Relaxed crystal structures

PbO (P4/nmm), relaxed in PBE:
{"group": "P4/nmm", "origin": 2, "cell": {"a": 4.056, "c": 5.617}, "sites": [["Pb", "2c", 0.25, 0.25, 0.2119], ["O", "2a", 0.75, 0.25, 0]]}

Pb3GeO5 (P21), relaxed in PBE:
{"group": "P2_1", "cell": {"a": 5.508, "b": 10.947, "c": 5.452, "beta": 85.02}, "sites": [["Pb", "2a", 0.4955, 1.0066, 1.0561], ["Pb", "2a", 0.9979, -0.01, 0.5339], ["Pb", "2a", 0.0105, 0.23, 0.0567], ["Ge", "2a", 0.4689, 0.2542, 0.5302], ["O", "2a", 0.0879, 0.0315, 0.1314], ["O", "2a", 0.6187, 0.3986, 0.5361], ["O", "2a", 0.1701, 0.2859, 0.4295], ["O", "2a", 0.6371, 0.1489, 0.3336], ["O", "2a", 0.4137, 0.197, 0.8355]]}

Pb2SiO4 (P21), relaxed in PBE:
{"group": "P2_1", "cell": {"a": 5.588, "b": 6.593, "c": 7.802, "beta": 94.82}, "sites": [["Pb", "2a", 0.2458, 0.8386, 0.5304], ["Pb", "2a", 0.2321, 0.75, -0.0068], ["Si", "2a", 0.2506, 0.2363, 0.2609], ["O", "2a", 0.3023, 0.1679, 0.4646], ["O", "2a", 1.0131, 0.3887, 0.2394], ["O", "2a", 0.1804, 1.048, 0.1288], ["O", "2a", 0.4984, 0.3556, 0.2149]]}

Pb2BeO3 (P321), relaxed in PBE:
{"group": "P321", "cell": {"a": 5.31, "c": 5.843}, "sites": [["Pb", "2d", "1/3", "2/3", 0.2059], ["Be", "1a", 0, 0, 0], ["O", "3e", 0.2921, 0, 0]]}

Pb2SiO4 (P-421m), relaxed in PBE:
{"group": "P-42_1m", "cell": {"a": 7.617, "c": 4.15}, "sites": [["Pb", "4e", 0.1767, 0.6767, 0.3259], ["Si", "2a", 0, 0, 0], ["O", "8f", 0.018, 0.1858, 0.7939]]}

Pb2SiO4 (Cc), relaxed in PBE:
{"group": "Cc", "cell": {"a": 10.54, "b": 10.255, "c": 5.495, "beta": 116.34}, "sites": [["Pb", "4a", 0.147, 0.1235, 0.158], ["Pb", "4a", 0.8511, 0.8777, 0.8443], ["Si", "4a", 0.5479, 0.0723, 0.7154], ["O", "4a", 0.0115, -0.01, 0.2759], ["O", "4a", 0.7206, 0.0656, 0.8633], ["O", "4a", 0.4908, 0.2222, 0.6432], ["O", "4a", 0.4849, 0.0127, 0.9246]]}

Pb3WO6 (P21), relaxed in PBE:
{"group": "P2_1", "cell": {"a": 6.004, "b": 6.326, "c": 8.621, "beta": 91.58}, "sites": [["Pb", "2a", 0.7439, 0.0212, 0.2428], ["Pb", "2a", 0.2685, 0.9833, -0.0104], ["Pb", "2a", 0.2498, 0.06, 0.5307], ["W", "2a", 0.733, -0.0061, 0.756], ["O", "2a", 0.8048, 0.0422, 0.9686], ["O", "2a", 0.5953, 0.8945, 0.5575], ["O", "2a", 0.4241, 0.153, 0.7794], ["O", "2a", -0.0223, 0.8231, 0.7263], ["O", "2a", 0.8485, 0.2367, 0.6819], ["O", "2a", 0.5354, 0.7415, 0.8502]]}

Pb3SiO5 (P-1), relaxed in PBE:
{"group": "P-1", "cell": {"a": 4.742, "b": 6.659, "c": 11.298, "alpha": 89.45, "beta": 81.15, "gamma": 99.26}, "sites": [["Pb", "2i", 1.1027, 0.8851, 0.1285], ["Pb", "2i", 0.6226, 0.3471, 0.1491], ["Pb", "2i", 0.5353, 0.754, 0.4179], ["Si", "2i", 0.0464, 0.2734, 0.3569], ["O", "2i", 0.2713, 0.3955, 0.439], ["O", "2i", 0.7793, 0.1232, 0.439], ["O", "2i", 0.9338, 0.439, 0.2733], ["O", "2i", 0.243, 1.1366, 0.2613], ["O", "2i", 0.2505, -0.0517, -0.0806]]}

Pb3O2(TeO3) (Cmc21), relaxed in PBE:
{"group": "Cmc2_1", "cell": {"a": 12.161, "b": 11.167, "c": 6.144}, "sites": [["Pb", "4a", 0, 0.118, 0], ["Pb", "8b", 0.228, 0.1013, 0.5013], ["Te", "4a", 0, 0.3521, 0.504], ["O", "8b", 0.1311, -0.0218, 0.2751], ["O", "8b", 0.1217, 0.2626, 0.398], ["O", "4a", 0, 0.3157, 0.8002]]}

Pb3SiO5 (P21), relaxed in PBE:
{"group": "P2_1", "cell": {"a": 5.537, "b": 10.592, "c": 5.352, "beta": 86.59}, "sites": [["Pb", "2a", 0.5145, 0.015, 0.0291], ["Pb", "2a", 0.0637, -0.0001, 0.5316], ["Pb", "2a", 0.0198, 0.2467, 0.0003], ["Si", "2a", 0.5609, 0.2357, 0.5368], ["O", "2a", 0.1068, 0.0492, 0.1244], ["O", "2a", 0.6024, 0.2017, 0.2345], ["O", "2a", 0.3206, 0.1611, 0.6665], ["O", "2a", 0.8011, 0.1808, 0.6758], ["O", "2a", 0.537, 0.3892, 0.578]]}
